Relaxed structures from a DFT study of an adlayer of vtms on Al-terminated θ-CuAl2(001)

They can include metastable forms and reference structures, such as a clean host or a free molecule. Learned potentials proposed many of the starting structures, and made any amorphous part.

A slab (Al64C15Cu24H36Si3), relaxed in rev-vdW-DF2 with the first 48 atoms held:
142
Lattice="12.0884 0 0 0 12.0884 0 0 0 27.5" pbc="T T F"
Al 3.979 0.957 6
Al 10.023 0.957 6
Al 0.957 2.065 6
Al 7.001 2.065 6
Al 5.088 3.979 6
Al 11.132 3.979 6
Al 2.065 5.088 6
Al 8.11 5.088 6
Al 3.979 7.001 6
Al 10.023 7.001 6
Al 0.957 8.11 6
Al 7.001 8.11 6
Al 5.088 10.023 6
Al 11.132 10.023 6
Al 2.065 11.132 6
Al 8.11 11.132 6
Cu 0 0 7.218
Cu 6.044 0 7.218
Cu 3.022 3.022 7.218
Cu 9.066 3.022 7.218
Cu 0 6.044 7.218
Cu 6.044 6.044 7.218
Cu 3.022 9.066 7.218
Cu 9.066 9.066 7.218
Al 2.065 0.957 8.435
Al 8.11 0.957 8.435
Al 5.088 2.065 8.435
Al 11.132 2.065 8.435
Al 0.957 3.979 8.435
Al 7.001 3.979 8.435
Al 3.979 5.088 8.435
Al 10.023 5.088 8.435
Al 2.065 7.001 8.435
Al 8.11 7.001 8.435
Al 5.088 8.11 8.435
Al 11.132 8.11 8.435
Al 0.957 10.023 8.435
Al 7.001 10.023 8.435
Al 3.979 11.132 8.435
Al 10.023 11.132 8.435
Cu 0 0 9.653
Cu 6.044 0 9.653
Cu 3.022 3.022 9.653
Cu 9.066 3.022 9.653
Cu 0 6.044 9.653
Cu 6.044 6.044 9.653
Cu 3.022 9.066 9.653
Cu 9.066 9.066 9.653
Al 0.918 2.12 10.746
Al 3.939 6.966 10.735
Al 3.987 1.005 10.838
Al 10.034 0.961 10.839
Al 11.115 4.01 10.802
Al 9.973 6.951 10.847
Al 7.013 8.073 10.825
Al 5.107 9.989 10.82
Al 11.162 10.007 10.787
Al 8.13 11.146 10.792
Al 2.09 11.179 10.799
Al 6.98 2.083 10.862
Al 5.088 3.964 10.882
Al 2.008 5.098 10.875
Al 8.122 5.075 10.886
Al 0.982 8.084 10.876
Cu 12.076 0.04 12.11
Cu 9.08 2.985 12.12
Cu 2.951 3.085 12.128
Cu 6.08 6.018 12.126
Cu 12.056 6.068 12.113
Cu 9.036 9.035 12.112
Cu 2.992 9.051 12.147
Cu 6.006 0.042 12.164
Al 11.353 2.265 13.041
Al 3.828 5.324 12.954
Al 11.168 8.218 13.018
Al 8.22 0.797 13.054
Al 1.953 1.031 13.115
Al 6.974 3.901 13.118
Al 5.033 8.076 13.09
Al 6.913 10.007 13.051
Al 0.924 10.061 13.101
Al 3.85 11.167 13.05
Al 10.079 11.059 13.152
Al 10.16 4.909 13.265
Al 4.583 1.687 13.475
Al 1.889 7.183 13.512
Al 7.767 7.373 13.463
Al 1.084 4.257 13.552
C 6.51 3.24 14.968
C 5.082 2.674 15.138
H 4.353 3.512 15.096
C 9.581 5.595 15.069
H 7.268 2.464 15.197
C 8.357 6.553 15.192
C 1.361 5.075 15.403
H 7.454 5.944 15.402
H 10.499 6.093 15.436
C 1.473 6.62 15.419
H 0.474 7.061 15.598
H 6.703 4.063 15.684
H 9.444 4.708 15.717
H 4.864 6.874 15.732
H 3.217 9.478 15.727
H 2.267 4.596 15.819
H 10.452 9.039 15.879
H 0.514 4.73 16.026
H 7.48 9.827 16.026
H 5.447 11.58 16.013
H 2.61 0.644 16.202
H 6.213 8.697 16.546
H 4.294 5.427 16.587
C 4.327 6.528 16.632
H 6.845 0.367 16.678
Si 8.516 7.661 16.718
C 2.733 9.161 16.667
H 1.737 9.633 16.706
C 5.766 0.183 16.811
Si 4.774 1.782 16.77
H 2.316 2.287 16.828
Si 2.599 7.28 16.771
C 10.208 8.492 16.806
C 7.235 9.04 16.759
C 2.938 1.385 16.949
H 11.022 7.776 17.001
H 4.936 6.803 17.509
H 3.329 9.568 17.5
H 10.213 9.226 17.628
H 7.23 9.518 17.752
H 5.636 11.747 17.771
H 2.725 0.964 17.945
H 6.36 3.182 18.123
C 5.308 2.87 18.216
C 8.311 6.569 18.244
H 4.693 3.782 18.283
H 9.058 5.76 18.253
H 7.313 6.103 18.267
H 1.795 5.709 18.544
C 1.906 6.802 18.459
H 0.914 7.252 18.625
H 5.205 2.328 19.169
H 8.435 7.148 19.173
H 2.567 7.136 19.274

A slab (Al64C15Cu24H36Si3), relaxed in rev-vdW-DF2 with the first 48 atoms held:
142
Lattice="12.0884 0 0 0 12.0884 0 0 0 27.5" pbc="T T F"
Al 3.979 0.957 6
Al 10.023 0.957 6
Al 0.957 2.065 6
Al 7.001 2.065 6
Al 5.088 3.979 6
Al 11.132 3.979 6
Al 2.065 5.088 6
Al 8.11 5.088 6
Al 3.979 7.001 6
Al 10.023 7.001 6
Al 0.957 8.11 6
Al 7.001 8.11 6
Al 5.088 10.023 6
Al 11.132 10.023 6
Al 2.065 11.132 6
Al 8.11 11.132 6
Cu 0 0 7.218
Cu 6.044 0 7.218
Cu 3.022 3.022 7.218
Cu 9.066 3.022 7.218
Cu 0 6.044 7.218
Cu 6.044 6.044 7.218
Cu 3.022 9.066 7.218
Cu 9.066 9.066 7.218
Al 2.065 0.957 8.435
Al 8.11 0.957 8.435
Al 5.088 2.065 8.435
Al 11.132 2.065 8.435
Al 0.957 3.979 8.435
Al 7.001 3.979 8.435
Al 3.979 5.088 8.435
Al 10.023 5.088 8.435
Al 2.065 7.001 8.435
Al 8.11 7.001 8.435
Al 5.088 8.11 8.435
Al 11.132 8.11 8.435
Al 0.957 10.023 8.435
Al 7.001 10.023 8.435
Al 3.979 11.132 8.435
Al 10.023 11.132 8.435
Cu 0 0 9.653
Cu 6.044 0 9.653
Cu 3.022 3.022 9.653
Cu 9.066 3.022 9.653
Cu 0 6.044 9.653
Cu 6.044 6.044 9.653
Cu 3.022 9.066 9.653
Cu 9.066 9.066 9.653
Al 3.932 0.921 10.844
Al 7.037 2.028 10.829
Al 0.973 2.059 10.834
Al 5.122 3.954 10.804
Al 11.137 3.976 10.824
Al 2.081 5.111 10.787
Al 3.962 6.984 10.793
Al 0.913 8.147 10.816
Al 7 8.104 10.816
Al 5.076 10.013 10.798
Al 11.102 10.069 10.82
Al 8.138 11.183 10.832
Al 10.014 0.931 10.86
Al 8.148 5.109 10.864
Al 9.972 6.984 10.864
Al 2.088 11.16 10.858
Cu 0.032 0.04 12.142
Cu 6.019 0.02 12.099
Cu 3.006 3.021 12.102
Cu 9.058 2.983 12.138
Cu 6.066 6.055 12.134
Cu 12.056 6.083 12.123
Cu 2.984 9.076 12.107
Cu 9.022 9.102 12.103
Al 5.087 2.135 13.025
Al 11.189 2.187 13.046
Al 6.88 10.001 12.994
Al 6.934 3.96 13.051
Al 0.972 4.061 13.102
Al 3.956 5.104 13.099
Al 2.097 6.962 13.096
Al 5.013 8.107 13.093
Al 11.142 8.188 13.057
Al 0.89 9.996 13.065
Al 10.084 5.021 13.187
Al 4.122 10.982 13.23
Al 10.203 10.948 13.266
Al 7.728 1.301 13.446
Al 7.726 7.394 13.416
Al 1.742 1.323 13.462
C 9.333 5.533 14.991
C 3.435 11.523 15.039
C 9.611 11.723 15.025
C 8.207 0.279 15.114
C 2.742 0.819 15.147
H 3.521 1.617 15.145
C 8.653 6.918 15.121
H 7.429 11.572 15.097
H 8.601 4.735 15.222
H 9.432 7.711 15.179
H 10.381 0.394 15.26
H 2.731 10.717 15.323
H 10.145 5.413 15.735
H 5.506 6.087 15.849
H 9.736 10.931 15.791
H 4.279 11.445 15.754
H 6.128 2.739 16.036
H 9.609 2.949 15.988
H 0.067 11.494 16.009
H 0.235 2.864 16.133
H 6.18 9.054 16.099
H 6.529 4.849 16.616
H 5.498 1.214 16.694
H 1.791 3.505 16.708
C 6.189 5.893 16.692
Si 7.636 7.1 16.699
H 7.764 9.6 16.7
Si 1.831 1.02 16.791
Si 7.981 1.188 16.756
C 6.276 1.984 16.824
C 6.966 8.855 16.846
C 9.361 2.456 16.94
C 1.03 2.725 16.881
C 0.578 11.709 16.959
H 10.277 1.969 17.306
H 1.083 10.783 17.277
H 5.605 5.981 17.622
H 9.093 3.241 17.665
H 11.896 11.939 17.713
H 6.102 2.469 17.798
H 6.532 9.023 17.845
H 0.591 2.906 17.876
H 9.166 5.734 18.145
C 8.109 0.017 18.229
C 8.732 6.744 18.192
H 9.565 7.463 18.247
H 9.017 11.483 18.186
H 3.631 12.06 18.204
C 3.012 0.881 18.256
H 3.687 1.747 18.322
H 7.24 11.434 18.297
H 8.161 6.821 19.131
H 8.155 0.602 19.162
H 2.435 0.834 19.193

A slab (Al64C15Cu24H36Si3), relaxed in rev-vdW-DF2 with the first 48 atoms held:
142
Lattice="12.0884 0 0 0 12.0884 0 0 0 27.5" pbc="T T F"
Al 3.979 0.957 6
Al 10.023 0.957 6
Al 0.957 2.065 6
Al 7.001 2.065 6
Al 5.088 3.979 6
Al 11.132 3.979 6
Al 2.065 5.088 6
Al 8.11 5.088 6
Al 3.979 7.001 6
Al 10.023 7.001 6
Al 0.957 8.11 6
Al 7.001 8.11 6
Al 5.088 10.023 6
Al 11.132 10.023 6
Al 2.065 11.132 6
Al 8.11 11.132 6
Cu 0 0 7.218
Cu 6.044 0 7.218
Cu 3.022 3.022 7.218
Cu 9.066 3.022 7.218
Cu 0 6.044 7.218
Cu 6.044 6.044 7.218
Cu 3.022 9.066 7.218
Cu 9.066 9.066 7.218
Al 2.065 0.957 8.435
Al 8.11 0.957 8.435
Al 5.088 2.065 8.435
Al 11.132 2.065 8.435
Al 0.957 3.979 8.435
Al 7.001 3.979 8.435
Al 3.979 5.088 8.435
Al 10.023 5.088 8.435
Al 2.065 7.001 8.435
Al 8.11 7.001 8.435
Al 5.088 8.11 8.435
Al 11.132 8.11 8.435
Al 0.957 10.023 8.435
Al 7.001 10.023 8.435
Al 3.979 11.132 8.435
Al 10.023 11.132 8.435
Cu 0 0 9.653
Cu 6.044 0 9.653
Cu 3.022 3.022 9.653
Cu 9.066 3.022 9.653
Cu 0 6.044 9.653
Cu 6.044 6.044 9.653
Cu 3.022 9.066 9.653
Cu 9.066 9.066 9.653
Al 8.148 5.142 10.747
Al 5.127 9.989 10.737
Al 3.96 0.922 10.821
Al 9.993 0.941 10.786
Al 0.938 2.079 10.793
Al 6.977 2.113 10.799
Al 5.08 4.028 10.839
Al 11.121 3.982 10.838
Al 10.039 7.032 10.801
Al 11.182 9.974 10.847
Al 2.054 11.095 10.826
Al 2.087 5.106 10.861
Al 3.98 6.987 10.883
Al 0.945 8.097 10.885
Al 7.058 8.12 10.875
Al 8.084 11.107 10.876
Cu 9.08 3.062 12.11
Cu 12.075 6.008 12.119
Cu 6.116 6.108 12.13
Cu 2.988 9.04 12.126
Cu 9.099 9.091 12.111
Cu 0.032 12.056 12.113
Cu 6.075 12.073 12.147
Cu 3.063 3.064 12.164
Al 5.22 2.103 13.049
Al 9.805 5.286 13.04
Al 5.238 8.345 12.959
Al 9.986 11.241 13.017
Al 2.156 0.941 13.052
Al 8.142 0.995 13.102
Al 11.078 1.995 13.149
Al 0.849 3.82 13.053
Al 7.117 4.056 13.119
Al 2.093 6.922 13.117
Al 4.039 11.094 13.097
Al 11 7.936 13.259
Al 4.485 4.711 13.477
Al 7.987 7.278 13.548
Al 7.176 10.203 13.514
Al 1.306 10.398 13.467
C 2.55 6.256 14.966
C 3.976 5.688 15.143
H 4.707 6.525 15.116
C 11.573 8.623 15.065
H 1.79 5.481 15.189
C 0.715 9.572 15.192
C 7.731 8.098 15.4
H 1.615 8.956 15.399
H 10.658 9.129 15.427
C 7.609 9.641 15.418
H 8.607 10.088 15.588
H 5.761 0.356 15.711
H 2.355 7.077 15.684
H 11.701 7.736 15.714
H 10.833 0.088 15.842
H 6.836 7.612 15.83
H 4.236 9.754 15.787
H 3.674 2.478 15.968
H 8.591 7.757 16.01
H 1.724 0.701 16.08
H 6.472 3.72 16.222
C 6.286 0.077 16.641
H 7.265 0.585 16.636
H 2.232 3.314 16.589
H 2.917 11.587 16.61
H 4.872 8.373 16.7
C 4.793 9.471 16.697
Si 0.561 10.673 16.722
C 3.31 3.155 16.759
Si 4.263 4.777 16.768
Si 6.492 10.293 16.781
C 11.001 11.591 16.762
C 1.911 11.982 16.808
H 6.704 5.345 16.919
H 10.141 10.917 16.895
C 6.103 4.423 16.988
H 5.704 0.481 17.485
H 10.996 0.211 17.606
H 4.181 9.759 17.567
H 3.417 2.624 17.719
H 1.922 0.358 17.808
H 6.3 3.969 17.972
H 2.599 6.098 18.105
C 3.659 5.822 18.219
H 11.965 8.794 18.229
C 0.666 9.563 18.243
H 4.238 6.754 18.317
H 1.636 9.043 18.288
C 7.247 9.884 18.461
H 7.411 8.8 18.566
H 8.221 10.384 18.59
H 3.759 5.266 19.164
H 0.55 10.142 19.173
H 6.593 10.207 19.287

A slab (Al64C15Cu24H36Si3), relaxed in rev-vdW-DF2 with the first 48 atoms held:
142
Lattice="12.0884 0 0 0 12.0884 0 0 0 27.5" pbc="T T F"
Al 3.979 0.957 6
Al 10.023 0.957 6
Al 0.957 2.065 6
Al 7.001 2.065 6
Al 5.088 3.979 6
Al 11.132 3.979 6
Al 2.065 5.088 6
Al 8.11 5.088 6
Al 3.979 7.001 6
Al 10.023 7.001 6
Al 0.957 8.11 6
Al 7.001 8.11 6
Al 5.088 10.023 6
Al 11.132 10.023 6
Al 2.065 11.132 6
Al 8.11 11.132 6
Cu 0 0 7.218
Cu 6.044 0 7.218
Cu 3.022 3.022 7.218
Cu 9.066 3.022 7.218
Cu 0 6.044 7.218
Cu 6.044 6.044 7.218
Cu 3.022 9.066 7.218
Cu 9.066 9.066 7.218
Al 2.065 0.957 8.435
Al 8.11 0.957 8.435
Al 5.088 2.065 8.435
Al 11.132 2.065 8.435
Al 0.957 3.979 8.435
Al 7.001 3.979 8.435
Al 3.979 5.088 8.435
Al 10.023 5.088 8.435
Al 2.065 7.001 8.435
Al 8.11 7.001 8.435
Al 5.088 8.11 8.435
Al 11.132 8.11 8.435
Al 0.957 10.023 8.435
Al 7.001 10.023 8.435
Al 3.979 11.132 8.435
Al 10.023 11.132 8.435
Cu 0 0 9.653
Cu 6.044 0 9.653
Cu 3.022 3.022 9.653
Cu 9.066 3.022 9.653
Cu 0 6.044 9.653
Cu 6.044 6.044 9.653
Cu 3.022 9.066 9.653
Cu 9.066 9.066 9.653
Al 3.94 0.935 10.842
Al 10.001 0.941 10.789
Al 0.949 2.055 10.815
Al 6.957 2.101 10.81
Al 5.052 4.011 10.808
Al 11.127 3.977 10.812
Al 2.096 5.119 10.838
Al 0.998 8.074 10.844
Al 7.012 8.104 10.838
Al 5.098 10.032 10.812
Al 11.162 9.995 10.815
Al 2.097 11.17 10.84
Al 8.121 11.152 10.792
Al 8.129 5.136 10.866
Al 3.948 6.981 10.851
Al 10 6.972 10.864
Cu 0.006 0.021 12.13
Cu 6.018 0.044 12.121
Cu 2.968 3.006 12.083
Cu 9.023 3.047 12.097
Cu 3.008 9.085 12.098
Cu 9.05 9.056 12.118
Cu 0.04 6.081 12.155
Cu 6.027 6.091 12.153
Al 0.828 3.949 13.006
Al 6.906 3.947 13.04
Al 5.109 8.257 13.02
Al 0.893 10.034 13.044
Al 8.138 0.944 13.099
Al 5.082 2.133 13.061
Al 11.036 2.077 13.093
Al 10.078 5.065 13.148
Al 11.142 8.189 13.068
Al 7.009 10.118 13.109
Al 9.98 11.16 13.093
Al 4.119 4.896 13.226
Al 4.041 11.089 13.189
Al 1.646 1.357 13.444
Al 1.718 7.422 13.496
Al 7.699 7.417 13.479
C 3.244 5.38 14.964
C 9.292 5.475 14.958
C 3.269 11.575 14.993
H 8.569 4.647 15.1
H 2.401 4.664 15.062
C 2.733 6.829 15.137
H 3.603 7.526 15.114
C 2.545 0.849 15.157
C 8.586 6.837 15.181
H 2.569 10.744 15.205
H 3.303 1.657 15.26
H 9.353 7.636 15.29
H 10.084 5.302 15.711
H 4.083 11.465 15.738
H 3.943 5.104 15.776
H 11.234 0.478 15.922
H 6.062 5.021 15.997
H 0.063 11.053 16.03
H 0.3 3.11 16.145
H 5.593 8.248 16.144
H 11.622 7.074 16.213
H 0.12 5.412 16.486
C 11.982 12.023 16.524
H 1.332 9.493 16.58
Si 1.467 0.968 16.704
H 6.936 9.273 16.689
Si 7.588 6.851 16.787
Si 1.946 7.087 16.838
C 6.62 5.239 16.923
C 0.18 6.448 16.852
C 6.409 8.323 16.88
C 0.927 2.752 16.978
H 1.792 3.427 17.065
H 7.293 4.388 17.111
C 1.94 8.909 17.284
H 2.962 9.321 17.274
H 11.531 11.819 17.509
H 5.895 5.278 17.751
H 0.337 2.843 17.904
H 11.85 6.469 17.87
H 5.955 8.389 17.882
H 3.016 5.115 18.015
H 2.809 11.482 18.138
C 2.454 0.43 18.217
C 2.946 6.201 18.171
H 3.97 6.603 18.219
H 9.347 7.885 18.244
H 3.333 1.081 18.348
H 9.46 6.111 18.277
C 8.756 6.956 18.265
H 1.522 9.067 18.291
H 1.842 0.507 19.13
H 2.477 6.366 19.154
H 8.191 6.937 19.21

A slab (Al64C20Cu24H48Si4), relaxed in rev-vdW-DF2 with the first 48 atoms held:
160
Lattice="12.0884 0 0 0 12.0884 0 0 0 27.5" pbc="T T F"
Al 3.979 0.957 6
Al 10.023 0.957 6
Al 0.957 2.065 6
Al 7.001 2.065 6
Al 5.088 3.979 6
Al 11.132 3.979 6
Al 2.065 5.088 6
Al 8.11 5.088 6
Al 3.979 7.001 6
Al 10.023 7.001 6
Al 0.957 8.11 6
Al 7.001 8.11 6
Al 5.088 10.023 6
Al 11.132 10.023 6
Al 2.065 11.132 6
Al 8.11 11.132 6
Cu 0 0 7.218
Cu 6.044 0 7.218
Cu 3.022 3.022 7.218
Cu 9.066 3.022 7.218
Cu 0 6.044 7.218
Cu 6.044 6.044 7.218
Cu 3.022 9.066 7.218
Cu 9.066 9.066 7.218
Al 2.065 0.957 8.435
Al 8.11 0.957 8.435
Al 5.088 2.065 8.435
Al 11.132 2.065 8.435
Al 0.957 3.979 8.435
Al 7.001 3.979 8.435
Al 3.979 5.088 8.435
Al 10.023 5.088 8.435
Al 2.065 7.001 8.435
Al 8.11 7.001 8.435
Al 5.088 8.11 8.435
Al 11.132 8.11 8.435
Al 0.957 10.023 8.435
Al 7.001 10.023 8.435
Al 3.979 11.132 8.435
Al 10.023 11.132 8.435
Cu 0 0 9.653
Cu 6.044 0 9.653
Cu 3.022 3.022 9.653
Cu 9.066 3.022 9.653
Cu 0 6.044 9.653
Cu 6.044 6.044 9.653
Cu 3.022 9.066 9.653
Cu 9.066 9.066 9.653
Al 3.919 0.93 10.831
Al 0.961 2.064 10.824
Al 7.002 2.062 10.823
Al 5.092 3.994 10.807
Al 11.118 3.975 10.807
Al 2.093 5.148 10.831
Al 9.963 6.974 10.831
Al 0.958 8.106 10.822
Al 7.005 8.108 10.823
Al 5.073 10.02 10.808
Al 11.136 10.037 10.806
Al 8.136 11.192 10.831
Al 10.003 0.93 10.852
Al 8.137 5.108 10.851
Al 3.959 6.974 10.852
Al 2.093 11.153 10.851
Cu 0.029 0.043 12.136
Cu 6.006 0.049 12.096
Cu 9.025 2.994 12.136
Cu 2.975 3.06 12.095
Cu 6.073 6.087 12.136
Cu 12.051 6.093 12.095
Cu 2.981 9.039 12.136
Cu 9.018 9.104 12.095
Al 5.057 2.16 13.009
Al 11.123 2.153 13.05
Al 0.864 4.014 13.009
Al 11.1 8.204 13.008
Al 6.908 10.058 13.009
Al 6.916 3.988 13.051
Al 5.079 8.197 13.05
Al 0.871 10.032 13.05
Al 4.061 5.006 13.176
Al 10.098 5.011 13.172
Al 10.107 11.049 13.175
Al 4.054 11.055 13.174
Al 7.691 1.332 13.453
Al 1.686 1.382 13.457
Al 1.646 7.377 13.452
Al 7.729 7.426 13.457
C 9.399 5.552 14.984
C 3.521 5.71 14.986
C 3.354 11.596 14.985
C 9.568 11.753 14.985
C 8.173 0.321 15.124
C 2.705 0.905 15.126
H 3.496 1.69 15.107
H 1.337 5.579 15.117
C 2.126 6.367 15.124
C 8.748 6.949 15.125
H 9.539 7.734 15.109
H 7.385 11.621 15.117
H 10.351 0.406 15.234
H 8.657 4.772 15.24
H 4.304 6.451 15.236
H 2.61 10.817 15.24
H 3.654 4.884 15.715
H 10.228 5.417 15.71
H 9.702 10.927 15.713
H 4.183 11.46 15.711
H 9.613 2.981 16.03
H 3.569 9.024 16.03
H 0.181 2.92 16.087
H 6.192 2.878 16.085
H 6.081 5.534 16.065
H 0.147 8.93 16.08
H 6.224 8.959 16.092
H 0.036 11.583 16.071
H 5.491 1.33 16.606
H 1.735 3.607 16.612
H 11.531 7.383 16.601
H 7.778 9.646 16.616
Si 1.817 1.13 16.776
Si 7.967 1.225 16.768
C 6.283 2.066 16.822
C 0.992 2.822 16.826
Si 7.86 7.168 16.776
Si 1.918 7.273 16.768
C 0.235 8.117 16.818
C 7.034 8.86 16.83
C 9.379 2.457 16.969
C 6.619 5.768 16.996
C 3.332 8.501 16.969
C 0.577 11.818 17
H 10.292 1.935 17.293
H 7.137 4.851 17.316
H 4.244 7.978 17.294
H 1.096 10.902 17.319
H 9.147 3.219 17.731
H 3.102 9.265 17.73
H 6.08 2.488 17.819
H 0.569 3.03 17.823
H 5.868 6.008 17.767
H 0.032 8.541 17.814
H 6.612 9.066 17.827
H 11.917 12.057 17.773
C 8.059 0.038 18.232
H 3.658 0.145 18.179
C 3.019 1.04 18.229
H 2.895 5.44 18.188
C 2.004 6.087 18.233
H 9.699 6.177 18.177
C 9.061 7.074 18.229
H 8.952 11.483 18.184
H 3.674 1.923 18.27
H 1.117 5.438 18.285
H 9.719 7.955 18.272
H 7.175 11.475 18.286
H 8.113 0.609 19.173
H 2.457 0.995 19.176
H 2.057 6.659 19.173
H 8.499 7.028 19.176

A slab (Al64C20Cu24H48Si4), relaxed in rev-vdW-DF2 with the first 48 atoms held:
160
Lattice="12.0884 0 0 0 12.0884 0 0 0 27.5" pbc="T T F"
Al 3.979 0.957 6
Al 10.023 0.957 6
Al 0.957 2.065 6
Al 7.001 2.065 6
Al 5.088 3.979 6
Al 11.132 3.979 6
Al 2.065 5.088 6
Al 8.11 5.088 6
Al 3.979 7.001 6
Al 10.023 7.001 6
Al 0.957 8.11 6
Al 7.001 8.11 6
Al 5.088 10.023 6
Al 11.132 10.023 6
Al 2.065 11.132 6
Al 8.11 11.132 6
Cu 0 0 7.218
Cu 6.044 0 7.218
Cu 3.022 3.022 7.218
Cu 9.066 3.022 7.218
Cu 0 6.044 7.218
Cu 6.044 6.044 7.218
Cu 3.022 9.066 7.218
Cu 9.066 9.066 7.218
Al 2.065 0.957 8.435
Al 8.11 0.957 8.435
Al 5.088 2.065 8.435
Al 11.132 2.065 8.435
Al 0.957 3.979 8.435
Al 7.001 3.979 8.435
Al 3.979 5.088 8.435
Al 10.023 5.088 8.435
Al 2.065 7.001 8.435
Al 8.11 7.001 8.435
Al 5.088 8.11 8.435
Al 11.132 8.11 8.435
Al 0.957 10.023 8.435
Al 7.001 10.023 8.435
Al 3.979 11.132 8.435
Al 10.023 11.132 8.435
Cu 0 0 9.653
Cu 6.044 0 9.653
Cu 3.022 3.022 9.653
Cu 9.066 3.022 9.653
Cu 0 6.044 9.653
Cu 6.044 6.044 9.653
Cu 3.022 9.066 9.653
Cu 9.066 9.066 9.653
Al 3.928 0.926 10.81
Al 9.999 0.939 10.849
Al 0.949 2.06 10.824
Al 7.004 2.062 10.823
Al 5.09 3.978 10.791
Al 11.118 3.989 10.834
Al 2.091 5.124 10.834
Al 3.936 6.976 10.845
Al 9.986 6.981 10.848
Al 0.966 8.103 10.84
Al 6.996 8.113 10.821
Al 5.076 10.032 10.794
Al 11.138 10.031 10.815
Al 2.084 11.165 10.829
Al 8.136 11.192 10.825
Al 8.133 5.126 10.851
Cu 0.015 0.051 12.133
Cu 6.008 0.059 12.094
Cu 2.96 3.001 12.077
Cu 9.016 3.015 12.137
Cu 6.032 6.099 12.146
Cu 2.975 9.091 12.095
Cu 9.018 9.093 12.1
Cu 0.021 6.106 12.158
Al 5.036 2.154 13.014
Al 0.863 4.001 13.023
Al 6.889 3.999 13.035
Al 5.046 8.223 13.026
Al 11.113 8.215 13.046
Al 0.874 10.06 13.05
Al 6.896 10.071 13.002
Al 11.098 2.163 13.063
Al 4.034 4.985 13.124
Al 10.017 5.124 13.119
Al 10.051 11.092 13.131
Al 4.048 11.075 13.172
Al 1.643 1.385 13.498
Al 7.66 1.379 13.468
Al 1.692 7.446 13.505
Al 7.658 7.476 13.463
C 3.233 5.409 14.911
C 9.238 5.589 14.929
C 9.523 11.784 14.946
H 2.395 4.69 15.031
C 3.323 11.577 14.987
C 8.127 0.336 15.118
H 8.464 4.809 15.076
C 2.726 6.851 15.137
H 3.595 7.551 15.117
H 7.343 11.633 15.082
H 10.303 0.442 15.187
C 2.634 0.866 15.173
H 3.413 1.663 15.196
C 8.6 6.981 15.15
H 9.394 7.76 15.182
H 2.609 10.763 15.222
H 3.967 5.11 15.685
H 10.02 5.37 15.681
H 9.68 10.953 15.664
H 4.156 11.446 15.708
H 0.134 11.323 16.027
H 5.656 8.506 16.122
H 6.012 2.7 16.154
H 0.335 3.027 16.246
H 9.311 3.149 16.151
H 5.991 5.37 16.158
H 11.627 7.075 16.257
H 0.134 5.403 16.433
H 7.046 9.549 16.495
H 1.364 9.468 16.587
H 5.418 1.118 16.712
Si 1.731 1.028 16.827
Si 7.902 1.169 16.796
Si 1.959 7.068 16.85
Si 7.657 7.127 16.781
C 6.515 8.632 16.802
C 6.17 1.902 16.897
H 1.902 3.518 16.933
C 0.195 6.419 16.853
C 0.277 11.912 16.947
C 9.215 2.5 17.034
C 1.085 2.786 17.018
C 6.638 5.567 17.029
H 11.428 0.365 17.135
H 10.203 2.056 17.225
H 7.288 4.69 17.164
C 1.956 8.886 17.307
H 2.978 9.298 17.318
H 6.122 8.799 17.818
H 0.419 11.205 17.775
H 5.971 2.327 17.894
H 8.975 3.14 17.898
H 5.992 5.641 17.917
H 11.878 6.382 17.876
H 0.609 2.93 18.002
H 3.122 5.103 17.964
H 9.494 8.192 18.117
H 9.035 11.431 18.1
C 2.974 6.174 18.166
C 8.861 7.296 18.223
H 7.264 11.273 18.193
H 3.399 11.795 18.169
C 8.093 11.997 18.188
C 2.893 0.679 18.272
H 9.525 6.421 18.29
H 3.967 6.64 18.262
H 1.517 9.045 18.305
H 3.664 1.456 18.373
H 2.47 6.262 19.142
H 8.101 0.414 19.167
H 2.316 0.653 19.211
H 8.317 7.38 19.177
